Relaxed point defects in BaMg3Ga2 (C2/m)

Each is one defect in a periodic cell, named by the atoms that it adds and removes. Nearby atoms may have rearranged, and its site needn't be the most stable one. Unless it was free, the lattice is the bulk crystal's, which may come from another functional.

One interstitial Ar atom (ArBa12Ga24Mg36), relaxed in r2SCAN with the lattice free:
73
Lattice="12.1689 -6.9476 -7.832 7.1579 -13.8951 -15.6817 -12.1689 20.8427 7.832" pbc="T T T"
Mg 16.589 -18.499 -21.01
Mg 14.274 -13.898 -19.153
Mg 16.427 -16.212 -18.502
Ga 11.532 -9.268 -18.27
Ba 13.543 -11.377 -16.341
Ba 9.542 -9.288 -15.058
Ba 9.542 -4.613 -15.058
Ga 6.961 -6.95 -14.455
Ga 6.885 -11.557 -14.41
Ga 6.885 -2.344 -14.41
Mg 4.441 -6.95 -13.196
Mg 4.421 -2.349 -13.178
Mg 13.02 -9.305 -13.148
Ga 11.451 -6.95 -13.08
Mg 6.531 -9.246 -12.882
Mg 6.531 -4.655 -12.882
Mg 6.426 -0.003 -12.84
Mg 8.707 -6.95 -12.209
Mg 8.667 -2.335 -12.184
Mg 10.683 -9.255 -11.268
Mg 2.094 -2.284 -11.344
Mg 2.094 2.279 -11.344
Mg 4.258 -4.636 -10.67
Mg 4.244 -0.003 -10.639
Mg 6.318 -6.95 -10.368
Ga 7.95 -4.647 -10.437
Mg 6.34 -2.313 -10.355
Ga -0.637 2.315 -10.438
Ga 3.808 -6.95 -9.079
Ga 3.884 -2.295 -9.114
Ga 3.884 2.29 -9.114
Ba 1.253 -0.003 -8.465
Ba 1.375 4.425 -8.509
Ba 9.815 -6.95 -8.411
Ar -0.027 6.945 -7.671
Ba 5.958 -4.639 -7.287
Ba 5.947 -0.003 -7.247
Ba -2.953 6.945 -7.136
Ga 3.355 -2.319 -6.627
Ga 3.355 2.314 -6.627
Ga 3.415 6.945 -6.58
Ga 7.824 -2.307 -5.254
Mg 0.851 2.353 -5.316
Mg 2.821 -0.003 -5.187
Ga -0.786 4.62 -5.13
Ga -0.786 9.27 -5.13
Mg 2.982 4.624 -5.046
Mg 0.994 6.945 -4.977
Mg 5.119 -2.341 -4.408
Mg 5.119 2.336 -4.408
Mg -3.502 9.277 -4.352
Mg -1.523 6.945 -3.457
Mg -1.486 2.303 -3.436
Ga 4.37 -0.003 -2.96
Mg 0.666 -0.003 -2.793
Mg 0.708 4.607 -2.749
Mg 0.708 9.283 -2.749
Ga -4.216 6.945 -2.627
Ga -4.219 11.589 -2.605
Mg 2.772 2.291 -2.512
Mg -5.829 9.255 -2.523
Mg 2.828 6.945 -2.402
Ga 0.27 2.306 -1.205
Ga 0.285 6.945 -1.246
Ga 0.27 11.584 -1.205
Ba -2.323 4.634 -0.603
Ba -2.323 9.256 -0.603
Ba -6.211 11.581 0.545
Ga -4.345 9.249 2.578
Ga -4.312 13.893 2.583
Mg -9.187 16.214 2.786
Mg -7.052 13.893 3.455
Mg -9.397 18.546 5.32
